Relaxed structures from a DFT study of an O vacancy near the interface of amorphous Al2O3 on bixbyite In2O3(001)

They can include metastable forms and reference structures, such as a clean host or a free molecule. Learned potentials proposed many of the starting structures, and made any amorphous part.

A reaction's end (Al44In48O137), relaxed in r2SCAN:
229
Lattice="10.1571 0 0 0 10.1571 0 0 0 26.5713" pbc="T T T"
O 6.552 4.018 0.113
O 1.937 4.52 0.188
O 3.858 9.411 0.325
In 2.64 7.711 0.91
In 0.079 4.943 1.012
In 7.869 2.669 1.134
In 7.576 7.707 1.133
In 0.196 9.78 1.063
In 5.257 0.527 1.247
In 2.702 2.796 1.173
In 5.285 5.391 1.171
O 9.305 1.205 2.089
O 1.18 6.402 2.122
O 6.297 9.066 2.128
O 4.196 3.997 2.216
O 3.983 6.758 2.298
O 1.714 9.123 2.402
O 3.649 1.319 2.526
O 8.76 4.117 2.47
O 6.753 6.284 2.493
O 9.06 8.615 2.458
O 6.495 1.704 2.623
O 1.38 3.606 2.642
In 7.824 0.092 3.312
In 2.652 5.215 3.288
In 0.488 7.734 3.635
In 5.512 7.713 3.64
In 4.917 2.658 3.743
In 9.993 2.652 3.654
In 2.669 0.13 3.964
In 7.798 5.204 4.028
O 4.021 8.702 4.737
O 1.367 1.691 4.818
O 6.455 3.655 4.813
O 9.119 6.784 4.788
O 6.804 9.16 4.842
O 8.759 1.244 4.854
O 3.669 4.127 4.894
O 1.748 6.335 4.866
O 9.23 4.012 5.242
O 6.338 6.419 5.223
O 1.27 9.09 5.198
O 4.115 1.312 5.264
In 0.18 0.484 6.203
In 2.712 2.69 6.209
In 7.805 2.677 6.204
In 5.245 4.879 6.221
In 0.184 5.562 6.202
In 2.702 7.76 6.194
In 7.781 7.76 6.192
In 5.259 9.95 6.184
O 6.373 1.344 7.17
O 1.301 4.038 7.204
O 4.135 6.428 7.192
O 9.218 9.104 7.16
O 6.842 4.112 7.544
O 8.778 6.352 7.539
O 3.68 9.189 7.528
O 1.753 1.265 7.567
O 9.152 1.721 7.63
O 1.384 6.803 7.636
O 6.453 8.743 7.615
O 4.063 3.654 7.66
In 7.799 0.156 8.388
In 2.726 5.234 8.424
In 4.909 7.788 8.732
In 10.014 7.786 8.734
In 0.545 2.686 8.75
In 5.628 2.694 8.754
In 2.739 0.166 9.085
In 7.836 5.222 9.068
O 6.479 6.813 9.804
O 6.859 1.276 9.943
O 4.074 1.736 9.89
O 9.18 3.654 9.873
O 1.393 8.755 9.892
O 8.806 9.221 9.919
O 1.771 4.121 9.983
O 3.686 6.382 9.969
O 1.313 1.36 10.341
O 6.439 4.043 10.298
O 9.274 6.419 10.302
O 4.154 9.153 10.306
In 5.316 5.596 11.223
In 7.832 7.782 11.213
In 5.255 0.545 11.306
In 2.739 2.681 11.328
In 7.87 2.701 11.286
In 0.207 4.869 11.307
In 2.744 7.838 11.299
In 0.212 9.993 11.316
O 4.191 4.081 12.159
O 6.383 9.121 12.172
O 1.301 6.437 12.328
O 9.288 1.367 12.394
O 6.922 6.313 12.537
O 6.514 1.802 12.648
O 9.168 8.751 12.63
O 8.85 4.094 12.666
O 4.107 6.926 12.705
O 1.774 9.191 12.712
O 3.711 1.339 12.761
O 1.437 3.65 12.774
In 7.769 0.13 13.396
In 2.786 5.298 13.387
In 4.973 2.791 13.792
In 0.459 7.728 13.823
In 5.742 7.663 13.758
In 10.114 2.71 13.98
In 7.964 5.275 14.172
In 2.785 10.101 14.342
O 3.889 4.321 14.83
O 6.926 8.995 14.841
O 8.909 7.023 14.866
O 6.742 3.598 15.058
O 8.732 1.15 15.185
O 5.752 1.325 15.218
O 1.24 1.433 15.222
O 6.17 6.172 15.199
O 2.139 6.378 15.216
O 9.389 4.149 15.395
O 1.087 8.895 15.475
Al 7.274 2.02 15.766
Al 7.967 8.113 15.93
Al 0.044 0.186 16.136
Al 5.997 4.766 16.212
Al 4.592 0.569 16.261
Al 3.096 5.032 16.298
O 1.623 4.001 16.474
Al 1.65 7.372 16.679
Al 0.045 4.818 16.808
Al 1.847 2.246 16.904
O 9.088 9.105 16.914
O 3.575 1.808 16.958
O 4.622 4.273 17.177
O 0.115 6.551 17.241
O 7.451 4.904 17.347
O 6.987 7.649 17.315
O 7.297 2.093 17.535
O 5.542 9.995 17.515
O 0.576 1.132 17.596
O 2.95 6.305 17.588
O 1.382 8.599 18.006
Al 4.018 3.125 18.446
Al 7.96 3.516 18.411
O 9.719 4.016 18.414
Al 7.422 6.334 18.368
Al 9.787 8.169 18.358
Al 5.798 8.421 18.462
O 2.236 2.93 18.65
Al 6.472 0.867 18.713
O 4.121 8.212 18.957
O 5.904 6.51 19.21
Al 0.676 0.758 19.339
Al 3.71 6.385 19.29
Al 2.52 8.771 19.324
O 4.969 1.84 19.413
O 8.721 6.99 19.417
O 6.787 9.411 19.532
Al 0.962 3.655 19.589
O 9.68 9.544 19.644
O 6.86 3.929 19.687
O 4.124 4.539 19.661
O 2.374 0.303 19.794
O 7.627 1.443 20.028
O 2.102 7.269 20.122
O 0.164 2.204 20.262
Al 5.827 5.262 20.553
O 1.745 4.758 20.718
Al 8.15 9.877 20.663
Al 3.892 1.023 20.783
Al 6.418 2.567 20.892
O 4.305 6.333 21.165
Al 8.424 6.83 21.229
O 3.034 2.425 21.544
Al 3.558 4.219 21.468
Al 1.481 6.359 21.478
O 5.506 1.2 21.745
Al 9.248 2.287 21.708
O 7.178 5.718 21.66
O 5.378 3.926 21.759
O 7.782 8.412 21.788
O 3.683 9.473 21.761
O 9.922 6.189 21.96
O 9.078 0.543 22.064
O 7.715 2.995 22.07
Al 3.962 7.713 22.202
O 0.174 3.39 22.626
O 2.32 7.31 22.763
O 1.426 0.92 22.944
Al 1.873 2.798 22.943
Al 6.842 4.243 23.052
O 2.8 4.443 23.103
Al 2.881 10.128 23.189
Al 10.106 0.037 23.409
Al 9.894 4.988 23.375
Al 6.876 8.307 23.357
Al 5.673 1.179 23.486
O 5.161 7.753 23.513
O 0.068 8.526 23.93
O 6.842 10.018 24.007
O 4.049 0.895 24.118
O 8.36 4.69 24.11
O 6.051 5.394 24.142
O 6.114 2.728 24.153
O 7.901 7.369 24.416
O 0.846 5.829 24.492
Al 1.709 7.633 24.497
O 2.465 9.285 24.627
O 1.69 2.974 24.714
O 9.451 1.004 24.801
Al 4.811 6.372 24.905
Al 2.4 4.761 25.019
Al 7.441 5.776 25.243
Al 7.88 0.326 25.394
O 3.11 6.773 25.356
Al 9.404 7.751 25.381
Al 0.437 2.164 25.619
Al 5.308 3.226 25.63
O 4.191 4.603 25.586
Al 3.192 0.413 25.741
O 6.023 6.747 26.275
O 0.846 8.02 26.299
O 8.574 9.118 26.311
O 4.217 1.953 26.43
O 6.905 1.172 26.521
O 8.77 6.311 26.506
O 1.561 1.073 26.567
O 9.566 3.181 26.555

A reaction's end (Al44H2In48O137), relaxed in HSE06:
231
Lattice="10.1571 0 0 0 10.1571 0 0 0 26.5713" pbc="T T T"
O 1.557 1.087 0.006
O 6.496 3.974 0.174
O 1.924 4.478 0.173
O 3.857 9.435 0.34
In 2.658 7.725 0.914
In 0.089 4.935 1.017
In 7.868 2.663 1.141
In 7.598 7.718 1.143
In 0.207 9.79 1.078
In 5.266 0.532 1.25
In 2.712 2.797 1.19
In 5.316 5.399 1.206
O 9.312 1.209 2.101
O 1.194 6.396 2.12
O 6.312 9.067 2.13
O 4.195 4.013 2.227
O 3.999 6.764 2.302
O 1.721 9.126 2.409
O 3.663 1.326 2.537
O 8.77 4.117 2.473
O 6.776 6.3 2.505
O 9.075 8.626 2.468
O 6.499 1.696 2.633
O 1.392 3.609 2.652
In 7.835 0.1 3.318
In 2.661 5.219 3.293
In 0.505 7.733 3.633
In 5.532 7.725 3.647
In 4.928 2.665 3.746
In 10.006 2.655 3.658
In 2.686 0.134 3.969
In 7.818 5.208 4.034
O 4.04 8.71 4.74
O 1.383 1.692 4.821
O 6.471 3.663 4.812
O 9.139 6.785 4.789
O 6.82 9.164 4.845
O 8.779 1.253 4.855
O 3.687 4.129 4.899
O 1.763 6.343 4.865
O 9.245 4.019 5.241
O 6.359 6.424 5.223
O 1.292 9.094 5.196
O 4.133 1.318 5.266
In 0.2 0.489 6.2
In 2.731 2.695 6.21
In 7.824 2.683 6.201
In 5.263 4.886 6.219
In 0.203 5.567 6.201
In 2.721 7.766 6.191
In 7.8 7.765 6.191
In 5.277 9.958 6.185
O 6.397 1.348 7.166
O 1.323 4.045 7.203
O 4.151 6.433 7.19
O 9.237 9.11 7.154
O 6.861 4.115 7.538
O 8.801 6.359 7.536
O 3.701 9.192 7.526
O 1.771 1.272 7.567
O 9.174 1.725 7.623
O 1.403 6.807 7.63
O 6.471 8.752 7.609
O 4.085 3.665 7.657
In 7.822 0.163 8.379
In 2.747 5.242 8.419
In 0.565 2.692 8.745
In 5.65 2.699 8.744
In 4.929 7.794 8.725
In 10.04 7.792 8.726
In 2.76 0.173 9.081
In 7.859 5.225 9.059
O 6.499 6.813 9.789
O 6.882 1.286 9.93
O 4.099 1.739 9.878
O 9.203 3.66 9.869
O 1.417 8.763 9.89
O 8.833 9.224 9.9
O 1.79 4.13 9.974
O 3.71 6.393 9.965
O 1.338 1.368 10.332
O 6.462 4.046 10.283
O 9.299 6.422 10.289
O 4.172 9.16 10.298
In 5.336 5.595 11.204
In 7.857 7.786 11.188
In 5.28 0.552 11.291
In 2.765 2.696 11.314
In 7.888 2.706 11.277
In 0.232 4.877 11.301
In 2.772 7.849 11.3
In 0.235 10.003 11.302
O 6.416 9.127 12.147
O 4.213 4.097 12.156
O 1.33 6.444 12.333
O 9.305 1.37 12.386
O 6.953 6.305 12.5
O 6.536 1.8 12.636
O 9.189 8.762 12.601
O 3.74 1.36 12.73
O 8.875 4.098 12.651
O 4.133 6.938 12.709
O 1.792 9.205 12.704
O 1.457 3.657 12.761
In 7.79 0.128 13.382
In 2.811 5.304 13.39
In 5.802 7.639 13.715
In 4.991 2.784 13.784
In 0.469 7.748 13.801
In 10.131 2.713 13.963
In 7.991 5.263 14.16
In 2.782 10.147 14.33
O 3.901 4.313 14.826
O 8.927 7.022 14.826
O 6.951 8.971 14.809
O 6.754 3.576 15.052
O 8.73 1.133 15.175
O 5.756 1.315 15.217
O 1.225 1.432 15.214
O 6.229 6.137 15.163
O 2.147 6.346 15.23
O 9.395 4.135 15.376
O 1.093 8.878 15.467
Al 7.28 2.002 15.766
H 4.263 8.099 15.931
Al 7.984 8.094 15.911
Al 0.052 0.172 16.127
H 4.7 7.522 16.127
Al 6.009 4.748 16.195
Al 4.586 0.585 16.264
Al 3.083 5.011 16.299
O 1.612 3.976 16.462
Al 1.622 7.332 16.681
Al 0.038 4.797 16.797
Al 1.848 2.237 16.905
O 9.095 9.094 16.899
O 3.582 1.832 16.964
O 4.627 4.288 17.171
O 0.077 6.532 17.218
O 7.451 4.896 17.347
O 6.998 7.643 17.303
O 7.294 2.083 17.536
O 5.516 9.991 17.529
O 0.594 1.109 17.588
O 2.878 6.245 17.624
O 1.375 8.565 18.007
Al 4.016 3.128 18.437
Al 7.95 3.509 18.409
O 9.712 4.001 18.404
Al 7.45 6.334 18.361
Al 9.779 8.175 18.355
Al 5.798 8.398 18.473
O 2.232 2.927 18.647
Al 6.457 0.863 18.719
O 4.11 8.164 18.946
O 5.961 6.532 19.234
Al 0.682 0.755 19.334
Al 3.63 6.359 19.313
Al 2.521 8.759 19.317
O 4.962 1.843 19.416
O 8.742 6.993 19.418
O 6.785 9.411 19.527
Al 0.958 3.652 19.579
O 9.676 9.552 19.632
O 6.86 3.924 19.689
O 4.128 4.54 19.654
O 2.378 0.289 19.785
O 7.618 1.441 20.037
O 2.094 7.279 20.149
O 0.159 2.201 20.252
Al 5.831 5.272 20.545
O 1.746 4.771 20.688
Al 8.151 9.876 20.655
Al 3.887 1.027 20.784
Al 6.408 2.573 20.895
O 4.289 6.327 21.16
Al 8.428 6.829 21.227
O 3.026 2.428 21.532
Al 3.559 4.218 21.457
Al 1.492 6.35 21.504
Al 9.232 2.282 21.693
O 7.186 5.713 21.662
O 5.493 1.213 21.75
O 5.375 3.938 21.758
O 7.783 8.412 21.783
O 3.684 9.478 21.766
O 9.928 6.192 21.965
O 9.085 0.539 22.059
O 7.705 2.99 22.078
Al 3.962 7.715 22.2
O 0.159 3.394 22.601
O 2.332 7.311 22.782
O 1.43 0.92 22.934
Al 1.853 2.798 22.918
Al 6.847 4.256 23.05
O 2.765 4.447 23.072
Al 2.888 10.136 23.195
Al 10.112 0.043 23.409
Al 9.905 4.99 23.371
Al 6.873 8.325 23.35
Al 5.672 1.196 23.49
O 5.168 7.752 23.502
O 0.083 8.536 23.941
O 6.841 10.034 24.006
O 4.053 0.904 24.125
O 8.368 4.718 24.107
O 6.067 5.407 24.149
O 6.111 2.741 24.165
O 7.908 7.414 24.419
O 0.865 5.824 24.491
Al 1.726 7.643 24.515
O 2.468 9.303 24.635
O 1.668 2.971 24.688
O 9.454 1.007 24.8
Al 4.808 6.357 24.921
Al 2.381 4.733 25.005
Al 7.456 5.831 25.217
Al 7.884 0.33 25.395
O 3.126 6.808 25.396
Al 9.417 7.779 25.392
O 4.17 4.605 25.533
Al 0.435 2.171 25.625
Al 5.289 3.235 25.633
Al 3.193 0.428 25.748
O 6.034 6.728 26.284
O 0.855 8.035 26.311
O 8.587 9.133 26.327
O 4.207 1.96 26.437
O 6.914 1.16 26.534
O 8.778 6.331 26.501
O 9.556 3.181 26.562

A reaction's end (Al44H2In48O137), relaxed in HSE06:
231
Lattice="10.1571 0 0 0 10.1571 0 0 0 26.5713" pbc="T T T"
O 1.569 1.092 0.001
O 6.506 3.967 0.18
O 1.935 4.487 0.178
O 3.861 9.428 0.335
In 2.658 7.722 0.917
In 0.092 4.926 1.021
In 7.871 2.654 1.144
In 7.601 7.709 1.141
In 0.209 9.791 1.079
In 5.27 0.523 1.248
In 2.714 2.792 1.188
In 5.31 5.389 1.195
O 9.309 1.2 2.101
O 1.191 6.389 2.116
O 6.31 9.055 2.125
O 4.194 4.002 2.229
O 3.994 6.75 2.292
O 1.716 9.115 2.405
O 3.658 1.31 2.532
O 8.769 4.105 2.474
O 6.772 6.287 2.497
O 9.072 8.618 2.467
O 6.496 1.681 2.631
O 1.386 3.595 2.648
In 7.827 0.082 3.318
In 2.657 5.202 3.288
In 0.492 7.714 3.629
In 5.525 7.706 3.639
In 4.916 2.642 3.743
In 10 2.638 3.659
In 2.678 0.112 3.965
In 7.801 5.184 4.029
O 4.026 8.681 4.73
O 1.368 1.662 4.817
O 6.457 3.634 4.81
O 9.124 6.758 4.78
O 6.805 9.139 4.839
O 8.766 1.229 4.854
O 3.669 4.095 4.898
O 1.746 6.313 4.853
O 9.224 3.989 5.239
O 6.342 6.393 5.214
O 1.279 9.067 5.19
O 4.119 1.286 5.261
In 0.181 0.455 6.196
In 7.803 2.65 6.202
In 2.714 2.655 6.207
In 5.246 4.849 6.214
In 0.182 5.535 6.189
In 2.702 7.731 6.181
In 7.779 7.732 6.182
In 5.257 9.922 6.181
O 9.211 9.076 7.141
O 6.371 1.313 7.167
O 1.296 4.001 7.19
O 4.126 6.391 7.157
O 6.83 4.074 7.539
O 8.769 6.317 7.524
O 3.681 9.153 7.519
O 1.752 1.234 7.568
O 9.152 1.685 7.62
O 1.372 6.764 7.607
O 6.446 8.712 7.602
O 4.061 3.612 7.659
In 7.792 0.125 8.373
In 2.713 5.192 8.395
In 0.538 2.653 8.742
In 4.904 7.741 8.709
In 10 7.742 8.708
In 5.617 2.656 8.754
In 2.731 0.117 9.078
In 7.823 5.188 9.054
O 6.463 6.76 9.783
O 1.383 8.706 9.85
O 6.851 1.25 9.929
O 4.07 1.681 9.924
O 9.165 3.613 9.865
O 3.676 6.333 9.898
O 8.791 9.173 9.883
O 1.754 4.08 9.969
O 1.309 1.316 10.33
O 6.428 4.007 10.286
O 9.256 6.379 10.281
O 4.136 9.104 10.296
In 5.294 5.542 11.21
In 7.805 7.737 11.195
In 5.258 0.488 11.296
In 2.717 2.638 11.322
In 7.843 2.671 11.281
In 0.183 4.829 11.287
In 2.732 7.756 11.252
In 0.176 9.949 11.255
O 4.187 3.974 12.143
O 6.416 9.108 12.113
O 1.27 6.38 12.331
O 9.27 1.336 12.372
O 6.877 6.323 12.537
O 6.482 1.762 12.647
O 4.085 6.747 12.569
O 9.162 8.715 12.582
O 1.72 9.131 12.606
O 1.408 3.604 12.75
O 8.816 4.076 12.652
O 3.672 1.29 12.846
In 7.78 0.091 13.359
In 2.773 5.239 13.362
In 5.63 7.704 13.747
In 4.973 2.772 13.803
In 0.436 7.705 13.776
In 10.073 2.711 13.967
H 4.204 8.869 13.998
In 7.938 5.298 14.139
In 2.668 10.114 14.18
O 3.856 4.277 14.816
O 6.994 8.986 14.798
O 8.939 7.003 14.855
O 6.731 3.584 15.069
O 8.748 1.182 15.172
O 1.288 1.437 15.192
O 6.174 6.182 15.173
O 2.191 6.381 15.213
O 5.708 1.305 15.26
O 9.391 4.173 15.361
O 1.132 8.928 15.377
Al 7.262 2.002 15.767
Al 8.001 8.117 15.902
H 3.469 9.829 15.894
Al 0.086 0.202 16.109
Al 6.027 4.795 16.209
Al 3.107 5.045 16.281
Al 4.629 0.662 16.445
O 1.619 4.02 16.46
Al 1.674 7.352 16.666
Al 0.04 4.833 16.779
Al 1.872 2.293 16.913
O 9.149 9.111 16.871
O 3.615 1.938 17.005
O 4.642 4.347 17.171
O 0.124 6.567 17.214
O 7.476 4.932 17.344
O 7.042 7.682 17.317
O 7.314 2.103 17.542
O 0.624 1.151 17.57
O 2.919 6.29 17.607
O 5.594 10.02 17.608
O 1.423 8.612 17.959
Al 9.829 8.2 18.336
Al 4.036 3.185 18.446
Al 7.969 3.54 18.402
O 9.726 4.042 18.4
Al 7.499 6.367 18.361
Al 5.855 8.409 18.52
O 2.245 2.981 18.657
Al 6.523 0.889 18.769
O 4.149 8.187 18.945
Al 0.718 0.796 19.32
Al 3.639 6.392 19.31
O 6.026 6.576 19.257
Al 2.557 8.795 19.288
O 5.001 1.889 19.427
O 8.794 7.02 19.416
Al 0.968 3.697 19.583
O 6.84 9.431 19.575
O 9.725 9.581 19.617
O 6.886 3.953 19.689
O 4.154 4.585 19.655
O 2.418 0.325 19.76
O 7.67 1.475 20.061
O 2.101 7.319 20.12
O 0.183 2.232 20.242
Al 5.859 5.307 20.549
O 1.774 4.812 20.687
Al 8.211 9.889 20.673
Al 3.915 1.061 20.785
Al 6.427 2.607 20.9
O 4.307 6.366 21.152
Al 8.456 6.848 21.223
O 3.046 2.458 21.529
Al 3.578 4.25 21.464
Al 1.507 6.394 21.485
Al 9.247 2.304 21.679
O 7.212 5.738 21.668
O 5.516 1.241 21.752
O 5.396 3.971 21.757
O 7.834 8.428 21.796
O 3.705 9.506 21.759
O 9.953 6.212 21.96
O 9.124 0.561 22.061
O 7.724 3.014 22.083
Al 3.985 7.745 22.2
O 0.181 3.416 22.587
O 2.348 7.34 22.765
O 1.456 0.943 22.939
Al 1.873 2.821 22.921
Al 6.868 4.273 23.056
O 2.794 4.463 23.083
Al 2.911 10.155 23.192
Al 6.9 8.336 23.349
Al 10.141 0.061 23.416
Al 9.926 5.008 23.365
Al 5.695 1.209 23.491
O 5.192 7.771 23.499
O 0.1 8.55 23.941
O 6.866 10.046 23.999
O 4.077 0.913 24.127
O 8.39 4.734 24.107
O 6.084 5.421 24.149
O 6.126 2.756 24.165
O 7.927 7.424 24.424
O 0.879 5.846 24.486
Al 1.74 7.655 24.504
O 2.487 9.311 24.625
O 1.674 2.994 24.688
O 9.47 1.017 24.802
Al 4.826 6.367 24.92
Al 2.4 4.758 25.013
Al 7.475 5.843 25.216
Al 7.902 0.333 25.395
O 3.136 6.802 25.375
Al 9.437 7.784 25.392
Al 0.448 2.182 25.624
Al 5.302 3.232 25.639
O 4.193 4.613 25.552
Al 3.205 0.429 25.748
O 6.048 6.732 26.285
O 0.874 8.043 26.306
O 8.604 9.137 26.328
O 4.216 1.959 26.438
O 6.919 1.157 26.529
O 8.792 6.335 26.502
O 9.562 3.18 26.566

A reaction's end (Al44In48O137), relaxed in HSE06:
229
Lattice="10.1571 0 0 0 10.1571 0 0 0 26.5713" pbc="T T T"
O 6.434 4.002 0.159
O 1.924 4.489 0.244
O 3.858 9.487 0.358
In 2.67 7.773 0.942
In 7.857 2.694 1.113
In 0.071 4.96 1.063
In 7.599 7.757 1.144
In 0.202 9.828 1.068
In 5.279 0.573 1.246
In 2.701 2.794 1.233
In 5.341 5.44 1.26
O 9.308 1.24 2.093
O 1.191 6.426 2.137
O 6.308 9.097 2.134
O 4.188 4.045 2.233
O 4.002 6.797 2.332
O 1.713 9.167 2.412
O 8.743 4.133 2.474
O 6.792 6.34 2.523
O 9.072 8.661 2.472
O 3.664 1.348 2.551
O 6.497 1.731 2.627
O 1.377 3.632 2.682
In 7.828 0.127 3.317
In 2.655 5.244 3.309
In 0.492 7.763 3.641
In 9.989 2.669 3.669
In 5.532 7.762 3.666
In 4.923 2.688 3.756
In 2.679 0.155 3.985
In 7.81 5.227 4.052
O 1.369 1.704 4.83
O 6.461 3.683 4.82
O 9.129 6.805 4.796
O 4.028 8.732 4.753
O 8.765 1.27 4.859
O 3.677 4.144 4.907
O 1.75 6.363 4.875
O 6.811 9.188 4.851
O 9.231 4.035 5.247
O 6.346 6.442 5.233
O 1.279 9.11 5.202
O 4.124 1.337 5.274
In 0.185 0.501 6.21
In 2.716 2.708 6.219
In 7.809 2.696 6.213
In 5.249 4.901 6.231
In 0.19 5.583 6.21
In 2.705 7.779 6.204
In 7.787 7.781 6.202
In 5.261 9.973 6.199
O 6.383 1.361 7.175
O 1.305 4.054 7.205
O 4.133 6.444 7.197
O 9.222 9.121 7.162
O 6.842 4.125 7.544
O 8.781 6.367 7.542
O 3.684 9.203 7.535
O 1.755 1.281 7.573
O 9.157 1.732 7.627
O 1.384 6.817 7.638
O 6.452 8.762 7.616
O 4.068 3.674 7.664
In 7.804 0.17 8.39
In 2.726 5.247 8.428
In 4.91 7.8 8.736
In 10.014 7.794 8.739
In 0.548 2.698 8.753
In 5.626 2.704 8.755
In 2.735 0.174 9.092
In 7.838 5.23 9.069
O 6.475 6.815 9.797
O 6.856 1.286 9.938
O 4.076 1.736 9.886
O 9.177 3.659 9.866
O 1.391 8.762 9.896
O 8.804 9.223 9.91
O 1.768 4.128 9.977
O 3.687 6.393 9.967
O 1.313 1.364 10.339
O 6.439 4.049 10.285
O 9.271 6.424 10.299
O 4.146 9.157 10.305
In 5.309 5.592 11.216
In 7.823 7.786 11.205
In 5.254 0.547 11.305
In 2.744 2.686 11.326
In 7.86 2.704 11.283
In 0.203 4.87 11.304
In 2.744 7.839 11.303
In 0.207 10.001 11.311
O 4.19 4.082 12.152
O 6.382 9.124 12.167
O 1.301 6.431 12.343
O 9.272 1.363 12.389
O 6.91 6.312 12.516
O 6.509 1.798 12.645
O 8.838 4.095 12.638
O 9.159 8.763 12.609
O 3.715 1.332 12.746
O 4.104 6.924 12.706
O 1.762 9.184 12.704
O 1.423 3.644 12.752
In 7.754 0.121 13.401
In 2.789 5.288 13.387
In 5.749 7.643 13.75
In 4.96 2.755 13.809
In 0.43 7.735 13.799
In 10.116 2.687 13.955
In 7.944 5.251 14.149
In 2.786 10.066 14.337
O 3.831 4.242 14.809
O 8.891 7.004 14.812
O 6.935 8.953 14.833
O 6.721 3.564 15.074
O 8.724 1.121 15.181
O 5.765 1.263 15.217
O 1.231 1.379 15.182
O 6.166 6.131 15.172
O 2.19 6.333 15.243
O 9.36 4.111 15.339
O 1.084 8.839 15.473
Al 7.267 1.987 15.771
Al 7.975 8.073 15.93
Al 0.047 0.143 16.115
Al 6.006 4.756 16.223
Al 4.62 0.493 16.27
Al 3.055 4.967 16.291
O 1.581 3.92 16.421
Al 1.599 7.285 16.691
Al 0.015 4.761 16.752
O 3.605 1.767 16.915
Al 1.869 2.183 16.856
O 9.101 9.073 16.906
O 4.605 4.261 17.141
O 0.033 6.495 17.167
O 7.016 7.605 17.325
O 7.441 4.879 17.362
O 7.269 2.044 17.543
O 0.621 1.063 17.565
O 5.5 9.904 17.568
O 2.756 6.14 17.658
O 1.391 8.49 18.049
O 9.69 3.949 18.339
Al 4.036 3.077 18.399
Al 7.932 3.474 18.399
Al 7.547 6.323 18.379
Al 9.794 8.175 18.378
O 2.256 2.864 18.592
Al 5.793 8.285 18.553
Al 6.453 0.804 18.732
O 4.086 8.003 18.962
Al 0.714 0.738 19.315
O 4.969 1.808 19.408
Al 3.316 6.191 19.397
O 6.145 6.57 19.351
O 8.843 6.968 19.441
Al 2.544 8.707 19.368
Al 0.959 3.639 19.458
O 4.188 4.489 19.614
O 6.779 9.379 19.564
O 9.686 9.56 19.621
O 6.883 3.897 19.707
O 2.406 0.264 19.778
O 7.635 1.417 20.05
O 0.189 2.201 20.212
O 1.797 4.899 20.33
O 2.081 7.328 20.332
Al 5.869 5.28 20.546
Al 8.173 9.837 20.66
Al 3.888 1.015 20.782
Al 6.408 2.558 20.897
O 4.244 6.247 21.172
Al 8.502 6.78 21.249
Al 3.615 4.21 21.374
O 3.039 2.454 21.53
Al 9.194 2.259 21.614
O 7.239 5.671 21.7
Al 1.618 6.175 21.668
O 5.484 1.213 21.751
O 5.384 3.937 21.767
O 7.837 8.37 21.793
O 3.692 9.487 21.777
O 9.11 0.526 22.043
O 9.995 6.127 22.009
O 7.686 2.949 22.096
Al 3.948 7.704 22.168
O 0.099 3.382 22.536
O 2.472 4.655 22.72
Al 1.788 2.848 22.828
O 2.378 7.337 22.884
O 1.451 0.957 22.952
Al 6.876 4.253 23.057
Al 2.904 10.149 23.21
Al 6.894 8.306 23.341
Al 10.128 0.069 23.409
Al 9.914 4.961 23.403
Al 5.693 1.197 23.487
O 5.18 7.733 23.47
O 0.091 8.567 23.964
O 6.861 10.027 23.994
O 4.076 0.916 24.135
O 6.121 2.74 24.17
O 8.382 4.694 24.151
O 6.085 5.401 24.166
O 7.915 7.405 24.437
O 1.638 3.119 24.607
O 0.833 5.859 24.561
Al 1.738 7.705 24.558
O 2.467 9.356 24.671
O 9.467 1.046 24.796
Al 4.795 6.362 24.892
Al 2.297 4.835 25.121
Al 7.457 5.827 25.236
O 4.08 4.597 25.311
Al 7.899 0.347 25.381
Al 9.424 7.784 25.397
O 3.117 6.831 25.474
Al 0.448 2.242 25.587
Al 5.24 3.283 25.581
Al 3.208 0.477 25.756
O 6.003 6.727 26.288
O 0.855 8.075 26.338
O 8.592 9.151 26.32
O 4.2 2.012 26.439
O 1.571 1.169 26.548
O 6.932 1.168 26.533
O 8.768 6.348 26.532
O 9.564 3.225 26.556
